Relaxed structures from a DFT study of these cases:
- (1-ethyl-1,4-cyclohexadiene)(ethylbenzene)ruthenium adsorbed on a full inhibitor layer of butylphosphonic acid (bound by BuPO3H2 → PC4H10O3* + ½ H2; 5.7 per nm²) on bare Ru(0001)
- the reaction [C4H11O3P]* + Ru(PhEt)(Et-chd) → [C4H11O3P]Ru(PhEt)* + Et-chd (Ru(PhEt)(Et-chd) = (1-ethyl-1,4-cyclohexadiene)(ethylbenzene)ruthenium) at a full inhibitor layer of butylphosphonic acid (bound by BuPO3H2 → PC4H10O3* + ½ H2; 5.7 per nm²) on bare Ru(0001)
- the reaction Ru(PhEt)(Et-chd) → Ru(PhEt)* + Et-chd* (Ru(PhEt)(Et-chd) = (1-ethyl-1,4-cyclohexadiene)(ethylbenzene)ruthenium) at a full inhibitor layer of butylphosphonic acid (bound by BuPO3H2 → PC4H10O3* + ½ H2; 5.7 per nm²) on bare Ru(0001)
- (1-ethyl-1,4-cyclohexadiene)(ethylbenzene)ruthenium adsorbed on a full inhibitor layer of butylphosphonic acid (bound by BuPO3H2 → PC4H10O3* + ½ H2; 5.7 per nm²), less one molecule per cell, on bare Ru(0001)
- the reaction [C4H11O3P]* + Ru(PhEt)(Et-chd) → [C4H11O3P]Ru(PhEt)* + Et-chd (Ru(PhEt)(Et-chd) = (1-ethyl-1,4-cyclohexadiene)(ethylbenzene)ruthenium) at a full inhibitor layer of butylphosphonic acid (bound by BuPO3H2 → PC4H10O3* + ½ H2; 5.7 per nm²), less one molecule per cell, on bare Ru(0001)
- the reaction Ru(PhEt)(Et-chd) → Ru(PhEt)* + Et-chd* (Ru(PhEt)(Et-chd) = (1-ethyl-1,4-cyclohexadiene)(ethylbenzene)ruthenium) at a full inhibitor layer of butylphosphonic acid (bound by BuPO3H2 → PC4H10O3* + ½ H2; 5.7 per nm²), less one molecule per cell, on bare Ru(0001)

They can include metastable forms and reference structures, such as a clean host or a free molecule. Learned potentials proposed many of the starting structures, and made any amorphous part.

A slab (C52H112O27P9Ru101), relaxed in r2SCAN+rVV10 with the first 50 atoms held:
301
Lattice="13.485 0 0 -6.7425 11.6784 0 0 0 35" pbc="T T F"
Ru 0 1.557 6
Ru 2.697 1.557 6
Ru 5.394 1.557 6
Ru 8.091 1.557 6
Ru 10.788 1.557 6
Ru -1.349 3.893 6
Ru 1.348 3.893 6
Ru 4.045 3.893 6
Ru 6.742 3.893 6
Ru 9.439 3.893 6
Ru -2.697 6.229 6
Ru 0 6.229 6
Ru 2.697 6.229 6
Ru 5.394 6.229 6
Ru 8.091 6.229 6
Ru -4.046 8.564 6
Ru -1.349 8.564 6
Ru 1.348 8.564 6
Ru 4.045 8.564 6
Ru 6.742 8.564 6
Ru -5.394 10.9 6
Ru -2.697 10.9 6
Ru 0 10.9 6
Ru 2.697 10.9 6
Ru 5.394 10.9 6
Ru 1.348 0.779 8.126
Ru 4.045 0.779 8.126
Ru 6.742 0.779 8.126
Ru 9.439 0.779 8.126
Ru 12.136 0.779 8.126
Ru 0 3.114 8.126
Ru 2.697 3.114 8.126
Ru 5.394 3.114 8.126
Ru 8.091 3.114 8.126
Ru 10.788 3.114 8.126
Ru -1.349 5.45 8.126
Ru 1.348 5.45 8.126
Ru 4.045 5.45 8.126
Ru 6.742 5.45 8.126
Ru 9.439 5.45 8.126
Ru -2.697 7.786 8.126
Ru 0 7.786 8.126
Ru 2.697 7.786 8.126
Ru 5.394 7.786 8.126
Ru 8.091 7.786 8.126
Ru -4.046 10.121 8.126
Ru -1.349 10.121 8.126
Ru 1.348 10.121 8.126
Ru 4.045 10.121 8.126
Ru 6.742 10.121 8.126
Ru 2.702 1.559 10.248
Ru 5.399 1.553 10.243
Ru 10.786 1.555 10.244
Ru 5.393 6.23 10.249
Ru 0.002 1.564 10.255
Ru 8.09 1.561 10.259
Ru -1.35 3.889 10.269
Ru 1.343 3.899 10.263
Ru 4.04 3.898 10.25
Ru 6.753 3.891 10.254
Ru 9.428 3.892 10.273
Ru -2.702 6.224 10.266
Ru 0 6.225 10.265
Ru 2.689 6.233 10.267
Ru 8.093 6.232 10.256
Ru -4.047 8.561 10.255
Ru -1.345 8.563 10.256
Ru 1.351 8.559 10.268
Ru 4.045 8.563 10.26
Ru 6.742 8.568 10.258
Ru -5.394 10.896 10.259
Ru -2.689 10.895 10.254
Ru 0.009 10.895 10.259
Ru 2.705 10.886 10.258
Ru 5.397 10.897 10.262
Ru 1.364 0.786 12.28
Ru 4.062 0.781 12.269
Ru 6.731 0.767 12.284
Ru 9.434 0.75 12.265
Ru 12.128 0.797 12.269
Ru 0 3.11 12.313
Ru 2.691 3.112 12.276
Ru 5.387 3.11 12.257
Ru 8.075 3.087 12.332
Ru 10.771 3.096 12.291
Ru -1.362 5.445 12.303
Ru 6.738 5.444 12.273
Ru 1.349 5.464 12.311
Ru 4.047 5.468 12.293
Ru 9.424 5.456 12.304
Ru -2.692 7.785 12.282
Ru -0.003 7.772 12.288
Ru 2.719 7.803 12.32
Ru 5.398 7.782 12.255
Ru 8.077 7.795 12.295
Ru -4.034 10.121 12.28
Ru -1.316 10.125 12.293
Ru 1.374 10.105 12.286
Ru 4.065 10.095 12.32
Ru 6.75 10.125 12.312
O 9.297 0.597 14.315
O 12.049 0.796 14.316
O 6.654 5.276 14.348
O 4.057 0.788 14.376
O 2.639 3.13 14.404
O 10.68 3.096 14.38
O 5.203 3.22 14.442
O 9.455 5.396 14.449
O -0.155 7.697 14.376
O 8.156 7.938 14.38
O -3.926 10.193 14.439
O 1.525 0.62 14.511
O 7.985 2.824 14.529
O 0.095 3.256 14.495
O 1.39 5.381 14.451
O 4.126 5.496 14.545
O -2.606 8.026 14.51
O -1.132 10.085 14.469
O 4.303 10.056 14.478
O 6.77 0.692 14.566
H 4.248 2.936 14.577
O 3.045 7.743 14.587
H -3.303 8.745 14.61
O 6.737 10.432 14.559
H -5.935 11.46 14.579
H -0.835 4.456 14.657
O -1.534 5.214 14.665
H 3.455 6.822 14.724
H -0.168 11.411 14.761
P 1.428 3.915 14.911
P 5.383 4.741 14.947
P 5.346 11.082 14.905
P -3.825 11.641 14.91
P 8.174 1.387 14.952
P 10.551 4.481 14.962
P -1.171 8.643 14.953
H 5.515 8.519 15.071
O 1.559 9.603 15.503
H 8.248 5.806 15.595
H 1.2 6.538 15.617
O 5.902 7.797 15.617
P 7.483 7.744 15.683
P 2.284 8.363 15.847
O 7.853 6.364 16.328
O 1.459 7.125 16.387
H 12.268 1.765 16.464
C 8.521 1.156 16.708
C 1.538 3.908 16.71
H 6.662 4.225 16.743
C 10.313 4.288 16.739
C 5.596 4.46 16.707
H 7.71 9.871 16.666
C 5.244 11.339 16.695
C -3.768 11.648 16.709
H 8.562 0.064 16.808
H 9.562 1.499 16.761
H 3.452 2.071 16.783
H 9.267 3.966 16.823
C -1.262 8.573 16.755
H 5.077 3.523 16.927
H -4.375 8.843 16.918
H 4.173 11.321 16.922
H 1.709 2.871 17.007
H 2.436 4.482 16.966
H 0.033 5.413 17.046
H -2.314 8.378 16.989
C 8.017 8.87 16.958
H 4.261 9.134 16.953
H -3.305 10.716 17.04
H 0.186 0.968 17.112
H 10.919 3.433 17.051
H -0.711 7.678 17.052
H -4.805 11.606 17.052
C 12.577 0.99 17.171
H -0.521 3.762 17.207
C 3.398 8.547 17.243
H 5.692 10.49 17.218
H -1.275 10.686 17.211
H 4.752 1.036 17.291
C 3.666 1.163 17.35
H -3.51 6.338 17.308
C 0.308 4.433 17.436
H 5.506 6.499 17.44
H 0.286 9.936 17.368
H 3.751 7.547 17.489
H 7.498 2.827 17.638
C -2.918 5.485 17.645
H -1.871 5.784 17.58
C -0.775 9.775 17.555
C 7.718 1.779 17.845
C 5.267 5.493 17.774
H 6.753 1.273 17.947
H 4.19 5.477 17.979
H 2.551 10.236 18.289
C 7.537 8.508 18.36
H 6.448 8.623 18.424
C 2.701 9.164 18.458
H 11.03 1.299 18.599
C 12.12 1.337 18.586
H 7.745 7.452 18.56
H 1.704 8.73 18.586
C 3.217 1.325 18.797
H 2.128 1.462 18.811
H -1.09 2.37 18.821
H 7.102 5.368 18.852
H 2.31 5.733 18.935
H 9.413 2.292 19.033
H 3.668 3.43 19.002
C 0.494 4.528 18.951
C 6.041 5.176 19.048
C -1.037 9.562 19.041
C 10.22 5.174 19.097
H 0.828 6.658 19.084
C 8.506 1.692 19.153
H 5.962 4.108 19.25
H 9.159 4.909 19.164
H -2.105 9.366 19.199
H -5.463 10.414 19.237
H 3.406 0.387 19.335
H 8.846 0.659 19.292
H 0.953 3.6 19.317
H 10.773 4.284 19.422
H -0.49 4.583 19.429
C 1.318 5.731 19.392
H -0.521 8.652 19.368
H -4.19 9.227 19.351
C -5.275 9.355 19.433
H 4.975 2.355 19.5
C 3.89 2.485 19.506
H 5.714 11.053 19.464
H 4.53 9.264 19.584
H -1.138 11.644 19.607
C 12.652 0.426 19.682
H -3.497 7.235 19.708
C 3.494 8.94 19.739
H 0.246 0.547 19.801
H 0.466 10.935 19.771
H 3.54 7.865 19.933
C -0.6 10.738 19.896
C -2.959 6.339 20.025
H -1.892 6.579 20.013
H 5.686 7.027 20.122
C 5.576 5.952 20.267
C 7.785 2.166 20.407
H 7.549 3.23 20.351
H 3.571 2.577 20.545
H 1.448 5.75 20.477
H 4.521 5.751 20.473
H 12.187 0.652 20.645
H 6.852 1.622 20.571
C 7.754 8.984 20.836
H 2.888 10.736 20.798
C 2.908 9.653 20.948
H 7.898 7.916 21.018
H 6.691 9.2 20.974
H -0.788 10.561 20.958
H -3.241 6.126 21.058
H 1.881 9.325 21.135
H 1.947 0.417 21.242
H 6.146 5.678 21.159
H 8.412 2.015 21.289
H 1.884 3.58 21.418
H -5.176 9.531 21.599
H 4.378 0.775 21.729
H -0.903 4.868 21.737
H -0.244 2.436 21.823
H 3.49 9.452 21.85
H 11.175 3.826 21.981
C 2.305 0.363 22.263
C -1.376 4.171 22.432
H 3.94 4.604 22.379
C 3.682 0.594 22.539
C 1.97 3.751 22.486
C -0.443 2.999 22.741
C 3.067 4.638 23.033
H -6.391 11.585 23.072
H 2.79 5.7 23.163
C 1.398 0.068 23.304
C 0.862 3.463 23.324
H -1.627 4.726 23.339
H 5.979 1.515 23.433
H -0.94 2.312 23.436
Ru 2.437 2.041 23.71
C 4.156 0.537 23.872
H -0.588 11.511 23.872
C 5.623 0.756 24.136
C 3.349 3.885 24.316
C 1.836 0.101 24.641
H 4.363 3.839 24.701
C 0.888 4.108 24.698
H 0.765 5.205 24.696
C 3.218 0.339 24.913
C 2.242 3.616 25.162
H 0.094 3.688 25.321
H -5.595 11.589 25.454
C 5.985 1.157 25.558
H 7.049 1.386 25.628
H 3.548 0.379 25.942
H 5.427 2.042 25.87
H 2.397 3.347 26.202
H 5.776 0.358 26.271

A slab (C52H112O27P9Ru101), relaxed in r2SCAN+rVV10 with the first 50 atoms held:
301
Lattice="13.485 0 0 -6.7425 11.6784 0 0 0 35" pbc="T T F"
Ru 0 1.557 6
Ru 2.697 1.557 6
Ru 5.394 1.557 6
Ru 8.091 1.557 6
Ru 10.788 1.557 6
Ru -1.349 3.893 6
Ru 1.348 3.893 6
Ru 4.045 3.893 6
Ru 6.742 3.893 6
Ru 9.439 3.893 6
Ru -2.697 6.229 6
Ru 0 6.229 6
Ru 2.697 6.229 6
Ru 5.394 6.229 6
Ru 8.091 6.229 6
Ru -4.046 8.564 6
Ru -1.349 8.564 6
Ru 1.348 8.564 6
Ru 4.045 8.564 6
Ru 6.742 8.564 6
Ru -5.394 10.9 6
Ru -2.697 10.9 6
Ru 0 10.9 6
Ru 2.697 10.9 6
Ru 5.394 10.9 6
Ru 1.348 0.779 8.126
Ru 4.045 0.779 8.126
Ru 6.742 0.779 8.126
Ru 9.439 0.779 8.126
Ru 12.136 0.779 8.126
Ru 0 3.114 8.126
Ru 2.697 3.114 8.126
Ru 5.394 3.114 8.126
Ru 8.091 3.114 8.126
Ru 10.788 3.114 8.126
Ru -1.349 5.45 8.126
Ru 1.348 5.45 8.126
Ru 4.045 5.45 8.126
Ru 6.742 5.45 8.126
Ru 9.439 5.45 8.126
Ru -2.697 7.786 8.126
Ru 0 7.786 8.126
Ru 2.697 7.786 8.126
Ru 5.394 7.786 8.126
Ru 8.091 7.786 8.126
Ru -4.046 10.121 8.126
Ru -1.349 10.121 8.126
Ru 1.348 10.121 8.126
Ru 4.045 10.121 8.126
Ru 6.742 10.121 8.126
Ru 2.698 1.559 10.249
Ru 5.4 1.554 10.24
Ru 10.787 1.555 10.245
Ru 5.393 6.23 10.25
Ru -2.689 10.895 10.25
Ru 0.003 1.563 10.258
Ru 8.091 1.561 10.258
Ru -1.349 3.889 10.268
Ru 1.342 3.899 10.264
Ru 4.04 3.898 10.251
Ru 6.754 3.893 10.254
Ru 9.428 3.893 10.272
Ru -2.701 6.225 10.266
Ru 0.001 6.225 10.265
Ru 2.689 6.233 10.269
Ru 8.092 6.233 10.258
Ru -4.048 8.559 10.255
Ru -1.346 8.562 10.255
Ru 1.351 8.559 10.268
Ru 4.045 8.562 10.26
Ru 6.741 8.565 10.258
Ru -5.395 10.9 10.258
Ru 0.01 10.895 10.256
Ru 2.705 10.886 10.257
Ru 5.395 10.898 10.261
Ru 9.435 0.75 12.264
Ru 1.365 0.782 12.294
Ru 4.065 0.781 12.26
Ru 6.733 0.768 12.282
Ru 12.128 0.797 12.272
Ru 0 3.11 12.314
Ru 2.692 3.113 12.277
Ru 5.389 3.111 12.256
Ru 8.076 3.088 12.331
Ru 10.771 3.098 12.289
Ru -1.361 5.447 12.302
Ru 6.738 5.446 12.278
Ru 1.349 5.464 12.313
Ru 4.047 5.467 12.297
Ru 9.424 5.459 12.304
Ru -2.693 7.787 12.285
Ru -0.003 7.773 12.287
Ru 2.719 7.803 12.322
Ru 5.397 7.782 12.255
Ru 8.074 7.795 12.303
Ru -4.035 10.122 12.273
Ru -1.315 10.127 12.289
Ru 1.374 10.106 12.283
Ru 4.065 10.093 12.32
Ru 6.744 10.12 12.3
O 9.298 0.593 14.313
O 4.077 0.777 14.343
O 12.043 0.808 14.334
O 2.643 3.136 14.4
O 10.679 3.109 14.374
O 5.215 3.214 14.438
O 6.656 5.277 14.357
O 9.458 5.411 14.446
O -0.157 7.702 14.374
O 8.131 7.953 14.401
O -3.927 10.197 14.406
O 1.535 0.629 14.492
O 7.994 2.826 14.526
O 0.092 3.253 14.494
O 1.385 5.376 14.455
O -2.609 8.051 14.512
O 4.315 10.048 14.498
O -1.12 10.095 14.464
O 6.773 0.698 14.563
H 4.27 2.912 14.579
H -0.831 4.464 14.65
O 4.129 5.489 14.556
O 3.04 7.736 14.596
H -3.291 8.795 14.599
O 6.728 10.442 14.591
H -6.046 11.253 14.592
O -1.527 5.224 14.651
H 3.451 6.815 14.729
H -0.175 11.418 14.758
P 8.177 1.389 14.95
P 1.426 3.907 14.912
P 5.31 11.108 14.934
P -3.841 11.661 14.868
P 10.556 4.496 14.953
P 5.388 4.735 14.956
P -1.168 8.654 14.953
H 5.488 8.488 15.1
O 1.558 9.59 15.531
H 8.243 5.81 15.61
H 1.192 6.512 15.606
P 7.476 7.746 15.711
O 5.893 7.789 15.661
P 2.269 8.34 15.859
O 7.86 6.367 16.349
O 1.435 7.102 16.381
H -0.678 1.64 16.489
C 8.534 1.153 16.702
H 9.582 1.475 16.741
H 3.453 2.063 16.732
C 1.539 3.881 16.712
H 6.669 4.181 16.74
C 10.337 4.299 16.729
C 5.605 4.429 16.714
H 7.665 9.874 16.705
C 5.217 11.349 16.718
C -3.709 11.626 16.659
H 8.551 0.06 16.803
H 9.298 3.959 16.823
C -1.262 8.587 16.755
H 5.082 3.491 16.919
H -3.181 10.712 16.939
H 4.151 11.502 16.914
H 1.702 2.837 16.99
H 10.962 3.449 17.015
H 2.447 4.44 16.969
H -2.319 8.406 16.98
H -4.403 8.874 16.975
C 7.988 8.877 16.997
H 4.225 9.119 16.987
H 0.032 5.381 17.072
H -0.726 7.684 17.054
H -4.72 11.518 17.051
C 12.788 0.847 17.243
H 4.781 1.062 17.241
H 5.498 10.427 17.232
H -1.201 10.71 17.178
C 3.692 1.161 17.297
H -0.506 3.728 17.278
H -3.505 6.337 17.332
C 3.38 8.5 17.259
H 0.34 0.52 17.362
H 0.307 9.889 17.445
C 0.326 4.408 17.466
H 5.515 6.455 17.488
H 3.762 7.501 17.471
H -1.856 5.799 17.579
C -0.77 9.781 17.566
H 7.661 2.869 17.696
C -2.899 5.486 17.65
C 5.289 5.441 17.807
H 6.765 1.383 17.931
C 7.776 1.795 17.856
H 4.216 5.413 18.03
H 11.388 2.002 18.382
C 7.487 8.515 18.394
H 6.391 8.556 18.417
H 2.508 10.136 18.363
C 2.664 9.058 18.491
C 12.278 1.396 18.576
H 7.759 7.481 18.628
H 1.668 8.615 18.587
C 3.235 1.297 18.742
H 2.144 1.427 18.753
H 2.274 5.869 18.791
H 7.138 5.342 18.859
H -0.463 2.088 18.981
H 3.678 3.395 19.022
C 0.569 4.531 18.973
C -1.136 9.606 19.035
H 9.528 2.031 19.055
C 6.088 5.107 19.063
C 10.257 5.145 19.099
H 0.757 6.677 19.128
H -2.223 9.482 19.123
H 3.419 0.341 19.248
C 8.541 1.572 19.161
H 6.05 4.029 19.231
H 9.199 4.866 19.169
H -5.679 10.478 19.229
H 8.725 0.5 19.283
H 1.105 3.641 19.329
H 4.39 11.37 19.272
H 10.822 4.254 19.401
C 1.344 5.783 19.355
H -0.703 8.667 19.403
H -4.337 9.383 19.446
H 4.986 2.309 19.486
C 3.901 2.434 19.492
H -0.394 4.534 19.496
C -5.432 9.437 19.47
H 5.636 0.024 19.567
C 11.925 0.352 19.626
H 4.459 9.163 19.674
H -3.48 7.192 19.77
C 3.435 8.786 19.776
H 3.521 7.704 19.906
C -0.676 10.759 19.909
H 0.41 10.862 19.876
H 6.04 11.41 19.894
H -1.863 6.544 20.038
C -2.927 6.291 20.054
H 5.659 6.908 20.194
C 5.617 5.825 20.316
C 7.877 2.128 20.413
H 7.789 3.215 20.365
H 1.589 5.796 20.419
H 11.564 0.827 20.541
H 3.578 2.486 20.533
H 6.876 1.717 20.559
H 4.583 5.556 20.556
H 0.977 1.456 20.865
C 7.55 9.083 20.862
H 6.46 9.15 20.915
H 2.71 10.484 20.922
C 2.779 9.395 21.007
H -0.963 10.617 20.954
H -3.197 6.045 21.084
H 7.828 8.059 21.125
H 1.764 9.009 21.138
H 6.233 5.564 21.18
H 3.21 0.374 21.283
H 8.463 1.883 21.303
H 2.625 4.083 21.638
H -5.525 9.751 21.621
C 1.201 1.031 21.837
H 0.179 4.247 21.923
H 3.343 9.168 21.914
H -2.883 9.411 22.013
C 2.479 0.445 22.077
H -0.837 6.441 22.52
H 0.922 6.623 22.462
H -0.738 1.522 22.66
H 4.845 3.647 22.674
C 2.718 3.972 22.714
C 0.223 1.062 22.855
C 0.26 4.608 22.955
C 0.101 6.132 22.988
C -2.658 9.455 23.082
H -1.86 11.464 23.056
H -1.691 8.977 23.244
C -3.963 11.58 23.346
C 4.083 4.01 23.368
H -0.563 4.152 23.516
C 1.577 4.171 23.535
Ru 2.123 2.08 23.561
H -3.42 8.871 23.603
C -2.643 10.904 23.577
H 4.404 5.008 23.718
H 0.1 6.5 24.017
C 0.541 0.608 24.15
C 1.827 0.035 24.384
C 3.839 2.994 24.465
H -2.399 10.932 24.642
H 4.639 2.332 24.781
H -0.186 0.663 24.949
C 1.86 4.423 25.005
H 2.344 5.392 25.222
C 2.709 3.206 25.296
H -4.656 11.373 25.38
H 0.928 4.386 25.575
H 2.631 2.706 26.255

A slab (C36H90O27P9Ru100), relaxed in r2SCAN+rVV10 with the first 50 atoms held:
262
Lattice="13.485 0 0 -6.7425 11.6784 0 0 0 30" pbc="T T F"
Ru 0 1.557 6
Ru 2.697 1.557 6
Ru 5.394 1.557 6
Ru 8.091 1.557 6
Ru 10.788 1.557 6
Ru -1.349 3.893 6
Ru 1.348 3.893 6
Ru 4.045 3.893 6
Ru 6.742 3.893 6
Ru 9.439 3.893 6
Ru -2.697 6.229 6
Ru 0 6.229 6
Ru 2.697 6.229 6
Ru 5.394 6.229 6
Ru 8.091 6.229 6
Ru -4.046 8.564 6
Ru -1.349 8.564 6
Ru 1.348 8.564 6
Ru 4.045 8.564 6
Ru 6.742 8.564 6
Ru -5.394 10.9 6
Ru -2.697 10.9 6
Ru 0 10.9 6
Ru 2.697 10.9 6
Ru 5.394 10.9 6
Ru 1.348 0.779 8.126
Ru 4.045 0.779 8.126
Ru 6.742 0.779 8.126
Ru 9.439 0.779 8.126
Ru 12.136 0.779 8.126
Ru 0 3.114 8.126
Ru 2.697 3.114 8.126
Ru 5.394 3.114 8.126
Ru 8.091 3.114 8.126
Ru 10.788 3.114 8.126
Ru -1.349 5.45 8.126
Ru 1.348 5.45 8.126
Ru 4.045 5.45 8.126
Ru 6.742 5.45 8.126
Ru 9.439 5.45 8.126
Ru -2.697 7.786 8.126
Ru 0 7.786 8.126
Ru 2.697 7.786 8.126
Ru 5.394 7.786 8.126
Ru 8.091 7.786 8.126
Ru -4.046 10.121 8.126
Ru -1.349 10.121 8.126
Ru 1.348 10.121 8.126
Ru 4.045 10.121 8.126
Ru 6.742 10.121 8.126
Ru 5.399 1.553 10.241
Ru 10.787 1.555 10.243
Ru 5.393 6.23 10.249
Ru 0.004 1.562 10.258
Ru 2.698 1.558 10.252
Ru 8.091 1.561 10.257
Ru -1.349 3.889 10.267
Ru 1.343 3.899 10.264
Ru 4.04 3.898 10.25
Ru 6.754 3.893 10.253
Ru 9.428 3.892 10.271
Ru -2.701 6.226 10.266
Ru 0.001 6.225 10.265
Ru 2.689 6.233 10.268
Ru 8.092 6.233 10.257
Ru -4.048 8.56 10.256
Ru -1.346 8.563 10.256
Ru 1.351 8.559 10.267
Ru 4.045 8.563 10.26
Ru 6.742 8.565 10.258
Ru -5.394 10.9 10.26
Ru -2.69 10.895 10.253
Ru 0.01 10.895 10.256
Ru 2.705 10.886 10.257
Ru 5.395 10.898 10.261
Ru 9.436 0.75 12.262
Ru 1.365 0.783 12.299
Ru 4.064 0.781 12.267
Ru 6.733 0.768 12.281
Ru 12.129 0.797 12.271
Ru 0 3.11 12.314
Ru 2.691 3.114 12.279
Ru 5.388 3.11 12.254
Ru 8.077 3.088 12.329
Ru 10.771 3.097 12.287
Ru -1.362 5.447 12.302
Ru 6.737 5.445 12.277
Ru 1.349 5.465 12.312
Ru 4.047 5.466 12.294
Ru 9.423 5.459 12.301
Ru -2.693 7.788 12.286
Ru -0.003 7.773 12.286
Ru 2.719 7.803 12.32
Ru 5.398 7.782 12.254
Ru 8.075 7.794 12.301
Ru -4.034 10.123 12.279
Ru -1.314 10.128 12.289
Ru 1.374 10.106 12.283
Ru 4.066 10.094 12.32
Ru 6.745 10.12 12.301
O 9.3 0.593 14.31
O 12.044 0.807 14.33
O 4.076 0.783 14.363
O 2.639 3.139 14.403
O 10.68 3.105 14.371
O 5.218 3.207 14.433
O 6.65 5.27 14.357
O 9.456 5.407 14.44
O -0.154 7.702 14.373
O 8.134 7.937 14.396
O -3.922 10.202 14.423
O 1.536 0.627 14.509
O 7.996 2.827 14.525
O 0.088 3.26 14.494
O 1.384 5.381 14.454
O 4.124 5.484 14.548
O -2.606 8.058 14.513
O 4.317 10.05 14.498
O -1.114 10.097 14.461
O 6.775 0.699 14.561
H 4.284 2.882 14.584
H -0.831 4.462 14.645
O -1.529 5.224 14.644
O 3.046 7.736 14.588
H -3.284 8.807 14.602
O 6.73 10.441 14.59
H -6.04 11.256 14.597
H 3.451 6.812 14.722
H -0.175 11.419 14.755
P 8.179 1.388 14.946
P 1.424 3.913 14.913
P 10.556 4.494 14.946
P 5.313 11.107 14.933
P -3.839 11.665 14.893
P 5.379 4.727 14.95
P -1.163 8.656 14.95
H 5.494 8.474 15.081
O 1.566 9.594 15.517
H 8.229 5.787 15.608
H 1.202 6.519 15.607
O 5.892 7.777 15.649
P 7.475 7.727 15.702
P 2.28 8.347 15.85
O 7.85 6.347 16.345
O 1.449 7.11 16.38
H -0.714 1.662 16.459
C 8.537 1.153 16.697
H 9.586 1.47 16.733
C 1.532 3.894 16.713
H 6.64 4.148 16.739
C 10.335 4.303 16.721
C 5.581 4.415 16.708
H 7.667 9.852 16.683
C 5.226 11.358 16.717
C -3.718 11.615 16.692
H 8.549 0.061 16.802
H 3.426 2.054 16.819
H 9.297 3.963 16.816
C -1.251 8.594 16.752
H 5.04 3.486 16.908
H -4.399 8.856 16.949
H 4.159 11.497 16.92
H 1.679 2.849 16.997
H 10.96 3.456 17.016
H 2.445 4.442 16.971
H -2.307 8.415 16.982
C 7.992 8.858 16.98
H 4.244 9.127 16.961
H -3.177 10.705 16.958
H 0.046 5.418 17.066
H -0.715 7.692 17.053
H -4.733 11.473 17.064
C 12.781 0.876 17.22
C 3.398 8.513 17.243
H 5.526 10.446 17.238
H -1.191 10.717 17.17
H 0.342 0.574 17.323
H -0.519 3.774 17.26
H -3.502 6.349 17.298
C 3.644 1.145 17.383
H 4.735 1.054 17.376
H 0.321 9.901 17.426
C 0.322 4.44 17.459
H 5.533 6.439 17.493
H 3.778 7.514 17.457
C -2.902 5.499 17.63
H -1.858 5.806 17.563
C -0.754 9.791 17.555
H 7.666 2.875 17.682
C 5.278 5.428 17.804
H 6.774 1.389 17.936
C 7.784 1.803 17.851
H 4.204 5.425 18.019
H 2.542 10.159 18.346
H 11.352 1.978 18.37
C 7.504 8.512 18.384
H 6.408 8.556 18.418
C 2.695 9.081 18.477
C 12.281 1.43 18.553
H 7.778 7.481 18.632
H 1.698 8.642 18.583
C 3.122 1.276 18.812
H 2.031 1.39 18.776
H 2.296 5.842 18.843
H -0.489 2.17 18.916
H 7.122 5.243 18.852
H 9.54 2.061 19.038
C 0.549 4.549 18.969
C -1.108 9.614 19.027
H 3.564 3.382 19.055
H 9.181 4.901 19.142
C 6.061 5.064 19.06
C 10.241 5.174 19.079
H 0.792 6.69 19.139
H -2.193 9.476 19.122
H -5.643 10.492 19.149
C 8.558 1.594 19.152
H 5.968 3.991 19.236
H 3.303 0.335 19.348
H 8.754 0.524 19.28
H 1.06 3.646 19.323
H 4.517 11.364 19.342
H 10.799 4.283 19.393
C 1.346 5.779 19.379
H -0.661 8.68 19.391
H -4.303 9.4 19.382
C -5.397 9.461 19.424
H -0.419 4.569 19.48
H 5.628 0.029 19.563
C 12.024 0.402 19.644
C 3.733 2.437 19.577
H 4.5 9.185 19.644
H 4.812 2.306 19.681
H -3.491 7.228 19.723
C 3.475 8.811 19.756
H 3.562 7.729 19.886
C -0.66 10.773 19.898
H 0.423 10.897 19.852
H 6.184 11.519 19.893
C -2.946 6.329 20.024
H -1.881 6.576 20.012
H 5.733 6.896 20.176
H 7.807 3.239 20.349
C 5.635 5.817 20.308
C 7.897 2.152 20.403
H 1.561 5.779 20.45
H 11.673 0.885 20.56
H 6.897 1.74 20.55
H 3.313 2.532 20.581
H 4.59 5.605 20.553
C 7.612 9.164 20.837
H 6.524 9.243 20.911
H 2.763 10.513 20.901
H -0.933 10.624 20.945
C 2.83 9.425 20.989
H -3.225 6.096 21.053
H 7.889 8.15 21.136
H 1.815 9.043 21.126
H 6.242 5.532 21.171
H 8.485 1.914 21.292
H -5.44 9.857 21.56
H 3.397 9.2 21.894
